Relaxed structures from a DFT study of an adlayer of atomic N on Ir(111)

They can include metastable forms and reference structures, such as a clean host or a free molecule. Learned potentials proposed many of the starting structures, and made any amorphous part.

A slab (Ir96N8), relaxed in rev-vdW-DF2 with the first 64 atoms held:
104
Lattice="10.9144 0 0 -5.4572 9.4522 0 0 0 27.5" pbc="T T F"
Ir 1.364 0.788 6
Ir 4.093 0.788 6
Ir 6.822 0.788 6
Ir 9.55 0.788 6
Ir 0 3.151 6
Ir 2.729 3.151 6
Ir 5.457 3.151 6
Ir 8.186 3.151 6
Ir -1.364 5.514 6
Ir 1.364 5.514 6
Ir 4.093 5.514 6
Ir 6.822 5.514 6
Ir -2.729 7.877 6
Ir 0 7.877 6
Ir 2.729 7.877 6
Ir 5.457 7.877 6
Ir 0 0 8.228
Ir 2.729 0 8.228
Ir 5.457 0 8.228
Ir 8.186 0 8.228
Ir -1.364 2.363 8.228
Ir 1.364 2.363 8.228
Ir 4.093 2.363 8.228
Ir 6.822 2.363 8.228
Ir -2.729 4.726 8.228
Ir 0 4.726 8.228
Ir 2.729 4.726 8.228
Ir 5.457 4.726 8.228
Ir -4.093 7.089 8.228
Ir -1.364 7.089 8.228
Ir 1.364 7.089 8.228
Ir 4.093 7.089 8.228
Ir 0 1.575 10.456
Ir 2.729 1.575 10.456
Ir 5.457 1.575 10.456
Ir 8.186 1.575 10.456
Ir -1.364 3.938 10.456
Ir 1.364 3.938 10.456
Ir 4.093 3.938 10.456
Ir 6.822 3.938 10.456
Ir -2.729 6.301 10.456
Ir 0 6.301 10.456
Ir 2.729 6.301 10.456
Ir 5.457 6.301 10.456
Ir -4.093 8.665 10.456
Ir -1.364 8.665 10.456
Ir 1.364 8.665 10.456
Ir 4.093 8.665 10.456
Ir 1.364 0.788 12.684
Ir 4.093 0.788 12.684
Ir 6.822 0.788 12.684
Ir 9.55 0.788 12.684
Ir 0 3.151 12.684
Ir 2.729 3.151 12.684
Ir 5.457 3.151 12.684
Ir 8.186 3.151 12.684
Ir -1.364 5.514 12.684
Ir 1.364 5.514 12.684
Ir 4.093 5.514 12.684
Ir 6.822 5.514 12.684
Ir -2.729 7.877 12.684
Ir 0 7.877 12.684
Ir 2.729 7.877 12.684
Ir 5.457 7.877 12.684
Ir -1.346 2.361 14.918
Ir 1.37 2.357 14.859
Ir 4.111 2.361 14.918
Ir 6.827 2.357 14.859
Ir -0.003 4.723 14.859
Ir 2.717 4.723 14.92
Ir 5.455 4.723 14.859
Ir 8.175 4.723 14.921
Ir -4.087 7.083 14.859
Ir -1.346 7.087 14.918
Ir 1.37 7.083 14.859
Ir 4.111 7.087 14.918
Ir -2.74 9.449 14.92
Ir -0.003 9.449 14.859
Ir 2.717 9.449 14.921
Ir 5.455 9.449 14.859
Ir 2.764 1.57 17.136
Ir 8.221 1.571 17.136
Ir -1.377 3.926 17.135
Ir 4.08 3.926 17.135
Ir -2.693 6.297 17.136
Ir 2.764 6.297 17.136
Ir -1.377 8.652 17.135
Ir 4.08 8.652 17.135
Ir -0.015 1.556 17.236
Ir 5.442 1.557 17.236
Ir 1.405 3.928 17.235
Ir 6.862 3.928 17.235
Ir -0.015 6.282 17.237
Ir 5.442 6.282 17.236
Ir -4.052 8.654 17.235
Ir 1.405 8.655 17.235
N 1.473 2.302 18.363
N 6.93 2.303 18.363
N -0.1 4.658 18.367
N 5.357 4.659 18.368
N -3.985 7.028 18.363
N 1.472 7.028 18.363
N -0.1 9.386 18.367
N 5.357 9.385 18.367

A slab (Ir96N8), relaxed in rev-vdW-DF2 with the first 64 atoms held:
104
Lattice="10.9144 0 0 -5.4572 9.4522 0 0 0 27.5" pbc="T T F"
Ir 1.364 0.788 6
Ir 4.093 0.788 6
Ir 6.822 0.788 6
Ir 9.55 0.788 6
Ir 0 3.151 6
Ir 2.729 3.151 6
Ir 5.457 3.151 6
Ir 8.186 3.151 6
Ir -1.364 5.514 6
Ir 1.364 5.514 6
Ir 4.093 5.514 6
Ir 6.822 5.514 6
Ir -2.729 7.877 6
Ir 0 7.877 6
Ir 2.729 7.877 6
Ir 5.457 7.877 6
Ir 0 0 8.228
Ir 2.729 0 8.228
Ir 5.457 0 8.228
Ir 8.186 0 8.228
Ir -1.364 2.363 8.228
Ir 1.364 2.363 8.228
Ir 4.093 2.363 8.228
Ir 6.822 2.363 8.228
Ir -2.729 4.726 8.228
Ir 0 4.726 8.228
Ir 2.729 4.726 8.228
Ir 5.457 4.726 8.228
Ir -4.093 7.089 8.228
Ir -1.364 7.089 8.228
Ir 1.364 7.089 8.228
Ir 4.093 7.089 8.228
Ir 0 1.575 10.456
Ir 2.729 1.575 10.456
Ir 5.457 1.575 10.456
Ir 8.186 1.575 10.456
Ir -1.364 3.938 10.456
Ir 1.364 3.938 10.456
Ir 4.093 3.938 10.456
Ir 6.822 3.938 10.456
Ir -2.729 6.301 10.456
Ir 0 6.301 10.456
Ir 2.729 6.301 10.456
Ir 5.457 6.301 10.456
Ir -4.093 8.665 10.456
Ir -1.364 8.665 10.456
Ir 1.364 8.665 10.456
Ir 4.093 8.665 10.456
Ir 1.364 0.788 12.684
Ir 4.093 0.788 12.684
Ir 6.822 0.788 12.684
Ir 9.55 0.788 12.684
Ir 0 3.151 12.684
Ir 2.729 3.151 12.684
Ir 5.457 3.151 12.684
Ir 8.186 3.151 12.684
Ir -1.364 5.514 12.684
Ir 1.364 5.514 12.684
Ir 4.093 5.514 12.684
Ir 6.822 5.514 12.684
Ir -2.729 7.877 12.684
Ir 0 7.877 12.684
Ir 2.729 7.877 12.684
Ir 5.457 7.877 12.684
Ir 0.008 0.009 14.926
Ir 2.736 0.009 14.926
Ir 5.465 0.009 14.925
Ir 8.194 0.009 14.925
Ir -1.36 2.368 14.857
Ir 1.369 2.368 14.857
Ir 4.098 2.368 14.857
Ir 6.826 2.368 14.857
Ir -2.721 4.735 14.926
Ir 0.008 4.735 14.926
Ir 2.736 4.735 14.925
Ir 5.465 4.735 14.925
Ir -4.088 7.094 14.857
Ir -1.36 7.094 14.857
Ir 1.369 7.094 14.857
Ir 4.097 7.094 14.857
Ir -1.342 3.945 17.147
Ir 1.387 3.946 17.147
Ir 4.116 3.946 17.147
Ir 6.844 3.945 17.147
Ir -4.07 8.671 17.147
Ir -1.342 8.671 17.147
Ir 1.387 8.671 17.147
Ir 4.116 8.671 17.147
Ir 0.017 1.517 17.222
Ir 2.746 1.517 17.221
Ir 5.474 1.517 17.221
Ir 8.202 1.517 17.221
Ir -2.711 6.243 17.222
Ir 0.016 6.243 17.222
Ir 2.744 6.243 17.221
Ir 5.474 6.243 17.221
N -1.351 2.461 18.355
N 1.378 2.462 18.355
N 4.107 2.461 18.355
N 6.835 2.461 18.355
N -4.079 7.187 18.355
N -1.351 7.187 18.356
N 1.379 7.188 18.355
N 4.107 7.187 18.355

A slab (Ir96N8), relaxed in rev-vdW-DF2 with the first 64 atoms held:
104
Lattice="10.9144 0 0 -5.4572 9.4522 0 0 0 27.5" pbc="T T F"
Ir 1.364 0.788 6
Ir 4.093 0.788 6
Ir 6.822 0.788 6
Ir 9.55 0.788 6
Ir 0 3.151 6
Ir 2.729 3.151 6
Ir 5.457 3.151 6
Ir 8.186 3.151 6
Ir -1.364 5.514 6
Ir 1.364 5.514 6
Ir 4.093 5.514 6
Ir 6.822 5.514 6
Ir -2.729 7.877 6
Ir 0 7.877 6
Ir 2.729 7.877 6
Ir 5.457 7.877 6
Ir 0 0 8.228
Ir 2.729 0 8.228
Ir 5.457 0 8.228
Ir 8.186 0 8.228
Ir -1.364 2.363 8.228
Ir 1.364 2.363 8.228
Ir 4.093 2.363 8.228
Ir 6.822 2.363 8.228
Ir -2.729 4.726 8.228
Ir 0 4.726 8.228
Ir 2.729 4.726 8.228
Ir 5.457 4.726 8.228
Ir -4.093 7.089 8.228
Ir -1.364 7.089 8.228
Ir 1.364 7.089 8.228
Ir 4.093 7.089 8.228
Ir 0 1.575 10.456
Ir 2.729 1.575 10.456
Ir 5.457 1.575 10.456
Ir 8.186 1.575 10.456
Ir -1.364 3.938 10.456
Ir 1.364 3.938 10.456
Ir 4.093 3.938 10.456
Ir 6.822 3.938 10.456
Ir -2.729 6.301 10.456
Ir 0 6.301 10.456
Ir 2.729 6.301 10.456
Ir 5.457 6.301 10.456
Ir -4.093 8.665 10.456
Ir -1.364 8.665 10.456
Ir 1.364 8.665 10.456
Ir 4.093 8.665 10.456
Ir 1.364 0.788 12.684
Ir 4.093 0.788 12.684
Ir 6.822 0.788 12.684
Ir 9.55 0.788 12.684
Ir 0 3.151 12.684
Ir 2.729 3.151 12.684
Ir 5.457 3.151 12.684
Ir 8.186 3.151 12.684
Ir -1.364 5.514 12.684
Ir 1.364 5.514 12.684
Ir 4.093 5.514 12.684
Ir 6.822 5.514 12.684
Ir -2.729 7.877 12.684
Ir 0 7.877 12.684
Ir 2.729 7.877 12.684
Ir 5.457 7.877 12.684
Ir 2.738 0.017 14.918
Ir 5.461 0 14.856
Ir 1.367 2.36 14.856
Ir 4.097 2.364 14.853
Ir 6.829 2.357 14.932
Ir 9.551 2.359 14.853
Ir -2.725 4.726 14.856
Ir -0.01 4.709 14.918
Ir 2.738 4.723 14.932
Ir 5.467 4.744 14.918
Ir -4.089 7.09 14.853
Ir -1.357 7.083 14.932
Ir 1.365 7.085 14.853
Ir 4.095 7.086 14.856
Ir -5.448 9.449 14.932
Ir 2.719 9.435 14.918
Ir 8.199 1.518 17.137
Ir 4.149 3.956 17.137
Ir 0.013 6.244 17.137
Ir -4.037 8.682 17.137
Ir -1.366 8.669 17.15
Ir 4.089 8.664 17.15
Ir 0.01 1.501 17.222
Ir 2.728 1.565 17.226
Ir 5.527 1.604 17.222
Ir -1.356 3.946 17.226
Ir 1.36 3.938 17.15
Ir 6.82 3.943 17.15
Ir 2.739 6.227 17.222
Ir -2.659 6.331 17.222
Ir 5.455 6.29 17.226
Ir 1.373 8.671 17.226
N 9.476 2.279 18.356
N 1.36 2.47 18.366
N 4.128 2.469 18.356
N 8.092 4.677 18.367
N 1.29 7.006 18.356
N -4.057 7.196 18.356
N 4.09 7.195 18.367
N -0.093 9.402 18.366

A slab (Ir96N8), relaxed in rev-vdW-DF2 with the first 64 atoms held:
104
Lattice="10.9144 0 0 -5.4572 9.4522 0 0 0 27.5" pbc="T T F"
Ir 1.364 0.788 6
Ir 4.093 0.788 6
Ir 6.822 0.788 6
Ir 9.55 0.788 6
Ir 0 3.151 6
Ir 2.729 3.151 6
Ir 5.457 3.151 6
Ir 8.186 3.151 6
Ir -1.364 5.514 6
Ir 1.364 5.514 6
Ir 4.093 5.514 6
Ir 6.822 5.514 6
Ir -2.729 7.877 6
Ir 0 7.877 6
Ir 2.729 7.877 6
Ir 5.457 7.877 6
Ir 0 0 8.228
Ir 2.729 0 8.228
Ir 5.457 0 8.228
Ir 8.186 0 8.228
Ir -1.364 2.363 8.228
Ir 1.364 2.363 8.228
Ir 4.093 2.363 8.228
Ir 6.822 2.363 8.228
Ir -2.729 4.726 8.228
Ir 0 4.726 8.228
Ir 2.729 4.726 8.228
Ir 5.457 4.726 8.228
Ir -4.093 7.089 8.228
Ir -1.364 7.089 8.228
Ir 1.364 7.089 8.228
Ir 4.093 7.089 8.228
Ir 0 1.575 10.456
Ir 2.729 1.575 10.456
Ir 5.457 1.575 10.456
Ir 8.186 1.575 10.456
Ir -1.364 3.938 10.456
Ir 1.364 3.938 10.456
Ir 4.093 3.938 10.456
Ir 6.822 3.938 10.456
Ir -2.729 6.301 10.456
Ir 0 6.301 10.456
Ir 2.729 6.301 10.456
Ir 5.457 6.301 10.456
Ir -4.093 8.665 10.456
Ir -1.364 8.665 10.456
Ir 1.364 8.665 10.456
Ir 4.093 8.665 10.456
Ir 1.364 0.788 12.684
Ir 4.093 0.788 12.684
Ir 6.822 0.788 12.684
Ir 9.55 0.788 12.684
Ir 0 3.151 12.684
Ir 2.729 3.151 12.684
Ir 5.457 3.151 12.684
Ir 8.186 3.151 12.684
Ir -1.364 5.514 12.684
Ir 1.364 5.514 12.684
Ir 4.093 5.514 12.684
Ir 6.822 5.514 12.684
Ir -2.729 7.877 12.684
Ir 0 7.877 12.684
Ir 2.729 7.877 12.684
Ir 5.457 7.877 12.684
Ir 6.821 2.367 14.835
Ir 8.18 -0.001 14.893
Ir -1.361 2.359 14.891
Ir 1.377 2.356 14.925
Ir 4.106 2.376 14.921
Ir 0.003 4.724 14.853
Ir 2.73 4.723 14.867
Ir 5.452 4.726 14.852
Ir 8.186 4.722 14.934
Ir -4.088 7.108 14.923
Ir -1.364 7.089 14.86
Ir 1.352 7.073 14.906
Ir 4.097 7.076 14.924
Ir -5.456 9.448 14.861
Ir -0.004 9.448 14.914
Ir -2.727 9.451 14.853
Ir 5.487 1.534 17.132
Ir -0.025 1.572 17.136
Ir 2.784 1.584 17.131
Ir 8.206 1.586 17.131
Ir -1.348 3.876 17.135
Ir -2.739 6.309 17.148
Ir 5.518 6.297 17.143
Ir 1.378 3.863 17.211
Ir 4.09 3.92 17.225
Ir 6.883 3.947 17.217
Ir -0.011 6.273 17.218
Ir 1.4 8.614 17.174
Ir 4.067 8.634 17.237
Ir -4.12 8.653 17.235
Ir -1.291 8.682 17.219
Ir 2.715 6.307 17.286
N 2.76 0.093 18.341
N 6.835 2.239 18.326
N -0.044 0.106 18.372
N -0.078 4.629 18.361
N 2.72 4.717 18.417
N 5.503 4.81 18.356
N -1.456 7.033 18.359
N 2.668 7.914 18.47

A slab (Ir96N10), relaxed in rev-vdW-DF2 with the first 64 atoms held:
106
Lattice="10.9144 0 0 -5.4572 9.4522 0 0 0 27.5" pbc="T T F"
Ir 1.364 0.788 6
Ir 4.093 0.788 6
Ir 6.822 0.788 6
Ir 9.55 0.788 6
Ir 0 3.151 6
Ir 2.729 3.151 6
Ir 5.457 3.151 6
Ir 8.186 3.151 6
Ir -1.364 5.514 6
Ir 1.364 5.514 6
Ir 4.093 5.514 6
Ir 6.822 5.514 6
Ir -2.729 7.877 6
Ir 0 7.877 6
Ir 2.729 7.877 6
Ir 5.457 7.877 6
Ir 0 0 8.228
Ir 2.729 0 8.228
Ir 5.457 0 8.228
Ir 8.186 0 8.228
Ir -1.364 2.363 8.228
Ir 1.364 2.363 8.228
Ir 4.093 2.363 8.228
Ir 6.822 2.363 8.228
Ir -2.729 4.726 8.228
Ir 0 4.726 8.228
Ir 2.729 4.726 8.228
Ir 5.457 4.726 8.228
Ir -4.093 7.089 8.228
Ir -1.364 7.089 8.228
Ir 1.364 7.089 8.228
Ir 4.093 7.089 8.228
Ir 0 1.575 10.456
Ir 2.729 1.575 10.456
Ir 5.457 1.575 10.456
Ir 8.186 1.575 10.456
Ir -1.364 3.938 10.456
Ir 1.364 3.938 10.456
Ir 4.093 3.938 10.456
Ir 6.822 3.938 10.456
Ir -2.729 6.301 10.456
Ir 0 6.301 10.456
Ir 2.729 6.301 10.456
Ir 5.457 6.301 10.456
Ir -4.093 8.665 10.456
Ir -1.364 8.665 10.456
Ir 1.364 8.665 10.456
Ir 4.093 8.665 10.456
Ir 1.364 0.788 12.684
Ir 4.093 0.788 12.684
Ir 6.822 0.788 12.684
Ir 9.55 0.788 12.684
Ir 0 3.151 12.684
Ir 2.729 3.151 12.684
Ir 5.457 3.151 12.684
Ir 8.186 3.151 12.684
Ir -1.364 5.514 12.684
Ir 1.364 5.514 12.684
Ir 4.093 5.514 12.684
Ir 6.822 5.514 12.684
Ir -2.729 7.877 12.684
Ir 0 7.877 12.684
Ir 2.729 7.877 12.684
Ir 5.457 7.877 12.684
Ir 0.008 0 14.861
Ir 2.718 0.002 14.944
Ir 5.471 0.001 14.929
Ir 1.369 2.37 14.868
Ir 4.09 2.358 14.859
Ir 6.824 2.36 14.861
Ir 9.549 2.353 14.927
Ir -2.725 4.725 14.876
Ir 0.018 4.735 14.934
Ir 2.739 4.715 14.863
Ir 5.463 4.709 14.941
Ir -4.091 7.086 14.868
Ir -1.364 7.087 14.873
Ir 1.365 7.086 14.865
Ir 4.088 7.092 14.932
Ir 2.734 9.449 14.865
Ir 5.442 6.276 17.147
Ir -1.351 8.689 17.148
Ir 2.735 1.532 17.245
Ir 5.45 1.535 17.19
Ir -0.008 1.595 17.182
Ir 8.209 1.579 17.203
Ir -1.322 3.917 17.154
Ir 1.355 3.949 17.24
Ir 6.831 3.925 17.199
Ir -2.714 6.296 17.244
Ir 0.017 6.286 17.203
Ir 2.775 6.306 17.188
Ir -4.09 8.663 17.199
Ir 1.367 8.664 17.203
Ir 4.098 8.65 17.193
Ir 4.134 3.953 17.25
N 0.005 0.003 18.384
N 8.193 0 18.387
N 4.104 2.326 18.416
N 1.33 2.376 18.417
N 6.818 2.354 18.385
N -2.617 4.624 18.379
N 2.757 4.752 18.416
N 6.688 7.037 18.381
N 1.372 7.079 18.388
N -1.324 7.231 18.38

A slab (Ir96N10), relaxed in rev-vdW-DF2 with the first 64 atoms held:
106
Lattice="10.9144 0 0 -5.4572 9.4522 0 0 0 27.5" pbc="T T F"
Ir 1.364 0.788 6
Ir 4.093 0.788 6
Ir 6.822 0.788 6
Ir 9.55 0.788 6
Ir 0 3.151 6
Ir 2.729 3.151 6
Ir 5.457 3.151 6
Ir 8.186 3.151 6
Ir -1.364 5.514 6
Ir 1.364 5.514 6
Ir 4.093 5.514 6
Ir 6.822 5.514 6
Ir -2.729 7.877 6
Ir 0 7.877 6
Ir 2.729 7.877 6
Ir 5.457 7.877 6
Ir 0 0 8.228
Ir 2.729 0 8.228
Ir 5.457 0 8.228
Ir 8.186 0 8.228
Ir -1.364 2.363 8.228
Ir 1.364 2.363 8.228
Ir 4.093 2.363 8.228
Ir 6.822 2.363 8.228
Ir -2.729 4.726 8.228
Ir 0 4.726 8.228
Ir 2.729 4.726 8.228
Ir 5.457 4.726 8.228
Ir -4.093 7.089 8.228
Ir -1.364 7.089 8.228
Ir 1.364 7.089 8.228
Ir 4.093 7.089 8.228
Ir 0 1.575 10.456
Ir 2.729 1.575 10.456
Ir 5.457 1.575 10.456
Ir 8.186 1.575 10.456
Ir -1.364 3.938 10.456
Ir 1.364 3.938 10.456
Ir 4.093 3.938 10.456
Ir 6.822 3.938 10.456
Ir -2.729 6.301 10.456
Ir 0 6.301 10.456
Ir 2.729 6.301 10.456
Ir 5.457 6.301 10.456
Ir -4.093 8.665 10.456
Ir -1.364 8.665 10.456
Ir 1.364 8.665 10.456
Ir 4.093 8.665 10.456
Ir 1.364 0.788 12.684
Ir 4.093 0.788 12.684
Ir 6.822 0.788 12.684
Ir 9.55 0.788 12.684
Ir 0 3.151 12.684
Ir 2.729 3.151 12.684
Ir 5.457 3.151 12.684
Ir 8.186 3.151 12.684
Ir -1.364 5.514 12.684
Ir 1.364 5.514 12.684
Ir 4.093 5.514 12.684
Ir 6.822 5.514 12.684
Ir -2.729 7.877 12.684
Ir 0 7.877 12.684
Ir 2.729 7.877 12.684
Ir 5.457 7.877 12.684
Ir 5.456 4.725 14.849
Ir 2.734 0 14.864
Ir 8.19 0.009 14.916
Ir -1.359 2.357 14.865
Ir 1.358 2.363 14.942
Ir 4.107 2.365 14.94
Ir 6.821 2.361 14.862
Ir -2.716 4.707 14.933
Ir 0.006 4.724 14.867
Ir 2.734 4.72 14.861
Ir -4.083 7.101 14.91
Ir -1.359 7.096 14.87
Ir 1.36 7.077 14.918
Ir 4.093 7.079 14.909
Ir -5.454 9.448 14.863
Ir 0.002 9.45 14.885
Ir 2.738 1.596 17.139
Ir -2.741 6.288 17.135
Ir 5.506 6.316 17.131
Ir 0.013 1.551 17.209
Ir 5.473 1.579 17.199
Ir 8.193 1.574 17.202
Ir -1.349 3.923 17.199
Ir 1.391 3.894 17.214
Ir 4.093 3.924 17.226
Ir 6.859 3.96 17.198
Ir -0.001 6.284 17.201
Ir -4.117 8.639 17.194
Ir 1.414 8.639 17.237
Ir 4.07 8.618 17.228
Ir -1.34 8.668 17.235
Ir 2.72 6.318 17.271
N 5.526 0.014 18.425
N 2.687 0.123 18.36
N -1.352 2.345 18.393
N 6.825 2.386 18.391
N 0.017 4.719 18.392
N 2.738 4.723 18.421
N 5.49 4.849 18.351
N -1.47 6.99 18.369
N 5.434 9.406 18.411
N 2.752 7.859 18.515

A slab (Ir96N10), relaxed in rev-vdW-DF2 with the first 64 atoms held:
106
Lattice="10.9144 0 0 -5.4572 9.4522 0 0 0 27.5" pbc="T T F"
Ir 1.364 0.788 6
Ir 4.093 0.788 6
Ir 6.822 0.788 6
Ir 9.55 0.788 6
Ir 0 3.151 6
Ir 2.729 3.151 6
Ir 5.457 3.151 6
Ir 8.186 3.151 6
Ir -1.364 5.514 6
Ir 1.364 5.514 6
Ir 4.093 5.514 6
Ir 6.822 5.514 6
Ir -2.729 7.877 6
Ir 0 7.877 6
Ir 2.729 7.877 6
Ir 5.457 7.877 6
Ir 0 0 8.228
Ir 2.729 0 8.228
Ir 5.457 0 8.228
Ir 8.186 0 8.228
Ir -1.364 2.363 8.228
Ir 1.364 2.363 8.228
Ir 4.093 2.363 8.228
Ir 6.822 2.363 8.228
Ir -2.729 4.726 8.228
Ir 0 4.726 8.228
Ir 2.729 4.726 8.228
Ir 5.457 4.726 8.228
Ir -4.093 7.089 8.228
Ir -1.364 7.089 8.228
Ir 1.364 7.089 8.228
Ir 4.093 7.089 8.228
Ir 0 1.575 10.456
Ir 2.729 1.575 10.456
Ir 5.457 1.575 10.456
Ir 8.186 1.575 10.456
Ir -1.364 3.938 10.456
Ir 1.364 3.938 10.456
Ir 4.093 3.938 10.456
Ir 6.822 3.938 10.456
Ir -2.729 6.301 10.456
Ir 0 6.301 10.456
Ir 2.729 6.301 10.456
Ir 5.457 6.301 10.456
Ir -4.093 8.665 10.456
Ir -1.364 8.665 10.456
Ir 1.364 8.665 10.456
Ir 4.093 8.665 10.456
Ir 1.364 0.788 12.684
Ir 4.093 0.788 12.684
Ir 6.822 0.788 12.684
Ir 9.55 0.788 12.684
Ir 0 3.151 12.684
Ir 2.729 3.151 12.684
Ir 5.457 3.151 12.684
Ir 8.186 3.151 12.684
Ir -1.364 5.514 12.684
Ir 1.364 5.514 12.684
Ir 4.093 5.514 12.684
Ir 6.822 5.514 12.684
Ir -2.729 7.877 12.684
Ir 0 7.877 12.684
Ir 2.729 7.877 12.684
Ir 5.457 7.877 12.684
Ir -1.364 7.085 14.849
Ir 0.008 0.001 14.86
Ir 5.465 0.006 14.903
Ir 8.198 0.012 14.894
Ir -1.363 2.366 14.865
Ir 1.363 2.375 14.935
Ir 4.099 2.372 14.865
Ir 6.821 2.363 14.862
Ir -0.002 4.723 14.866
Ir 2.736 4.723 14.877
Ir 5.452 4.716 14.89
Ir 1.362 7.079 14.898
Ir 4.109 7.081 14.929
Ir 6.821 7.087 14.862
Ir -2.731 9.44 14.904
Ir 8.182 4.726 14.973
Ir 2.737 1.531 17.108
Ir -1.325 8.684 17.117
Ir 5.474 1.476 17.223
Ir 8.197 1.545 17.176
Ir 0.051 1.583 17.203
Ir -1.362 3.943 17.198
Ir 1.366 3.934 17.197
Ir 6.851 3.913 17.248
Ir -2.7 6.306 17.213
Ir 0.02 6.324 17.2
Ir 5.485 6.292 17.193
Ir 1.417 8.631 17.158
Ir -4.057 8.693 17.199
Ir 4.082 3.916 17.275
Ir 2.74 6.329 17.253
Ir 4.089 8.648 17.29
N 0.01 0 18.405
N 4.009 2.19 18.39
N -1.357 2.349 18.37
N 6.839 2.292 18.399
N 5.506 4.75 18.418
N -0.004 4.752 18.387
N 2.682 4.767 18.43
N -4.065 7.11 18.383
N -1.316 7.23 18.362
N 2.67 7.917 18.472

A slab (Ir96N10), relaxed in rev-vdW-DF2 with the first 64 atoms held:
106
Lattice="10.9144 0 0 -5.4572 9.4522 0 0 0 27.5" pbc="T T F"
Ir 1.364 0.788 6
Ir 4.093 0.788 6
Ir 6.822 0.788 6
Ir 9.55 0.788 6
Ir 0 3.151 6
Ir 2.729 3.151 6
Ir 5.457 3.151 6
Ir 8.186 3.151 6
Ir -1.364 5.514 6
Ir 1.364 5.514 6
Ir 4.093 5.514 6
Ir 6.822 5.514 6
Ir -2.729 7.877 6
Ir 0 7.877 6
Ir 2.729 7.877 6
Ir 5.457 7.877 6
Ir 0 0 8.228
Ir 2.729 0 8.228
Ir 5.457 0 8.228
Ir 8.186 0 8.228
Ir -1.364 2.363 8.228
Ir 1.364 2.363 8.228
Ir 4.093 2.363 8.228
Ir 6.822 2.363 8.228
Ir -2.729 4.726 8.228
Ir 0 4.726 8.228
Ir 2.729 4.726 8.228
Ir 5.457 4.726 8.228
Ir -4.093 7.089 8.228
Ir -1.364 7.089 8.228
Ir 1.364 7.089 8.228
Ir 4.093 7.089 8.228
Ir 0 1.575 10.456
Ir 2.729 1.575 10.456
Ir 5.457 1.575 10.456
Ir 8.186 1.575 10.456
Ir -1.364 3.938 10.456
Ir 1.364 3.938 10.456
Ir 4.093 3.938 10.456
Ir 6.822 3.938 10.456
Ir -2.729 6.301 10.456
Ir 0 6.301 10.456
Ir 2.729 6.301 10.456
Ir 5.457 6.301 10.456
Ir -4.093 8.665 10.456
Ir -1.364 8.665 10.456
Ir 1.364 8.665 10.456
Ir 4.093 8.665 10.456
Ir 1.364 0.788 12.684
Ir 4.093 0.788 12.684
Ir 6.822 0.788 12.684
Ir 9.55 0.788 12.684
Ir 0 3.151 12.684
Ir 2.729 3.151 12.684
Ir 5.457 3.151 12.684
Ir 8.186 3.151 12.684
Ir -1.364 5.514 12.684
Ir 1.364 5.514 12.684
Ir 4.093 5.514 12.684
Ir 6.822 5.514 12.684
Ir -2.729 7.877 12.684
Ir 0 7.877 12.684
Ir 2.729 7.877 12.684
Ir 5.457 7.877 12.684
Ir 0.009 -0.001 14.872
Ir 8.19 0.015 14.902
Ir -1.363 2.365 14.866
Ir 1.351 2.364 14.941
Ir 4.109 2.362 14.931
Ir 6.826 2.365 14.86
Ir -0.002 4.727 14.864
Ir 2.733 4.716 14.857
Ir 5.462 4.726 14.86
Ir -4.088 7.093 14.884
Ir -1.361 7.093 14.876
Ir 1.357 7.076 14.901
Ir 4.109 7.081 14.907
Ir -2.728 9.444 14.89
Ir -0.001 9.45 14.881
Ir -2.726 4.728 14.96
Ir 2.74 1.606 17.131
Ir 0.001 1.578 17.198
Ir 5.476 1.576 17.195
Ir 8.192 1.554 17.188
Ir -1.359 3.941 17.206
Ir 1.389 3.904 17.212
Ir 4.083 3.902 17.21
Ir 6.841 3.94 17.203
Ir -2.718 6.265 17.233
Ir 0.037 6.301 17.166
Ir 5.444 6.289 17.17
Ir 2.742 6.354 17.173
Ir 1.433 8.63 17.162
Ir 4.043 8.626 17.159
Ir -4.1 8.669 17.274
Ir -1.333 8.667 17.268
N 2.737 0.186 18.414
N 6.834 2.355 18.391
N 9.545 2.353 18.389
N 0.028 4.73 18.382
N 5.44 4.716 18.383
N 2.734 4.849 18.361
N -1.328 7.023 18.407
N 6.796 7.023 18.408
N 0.169 9.416 18.383
N 5.298 9.411 18.381
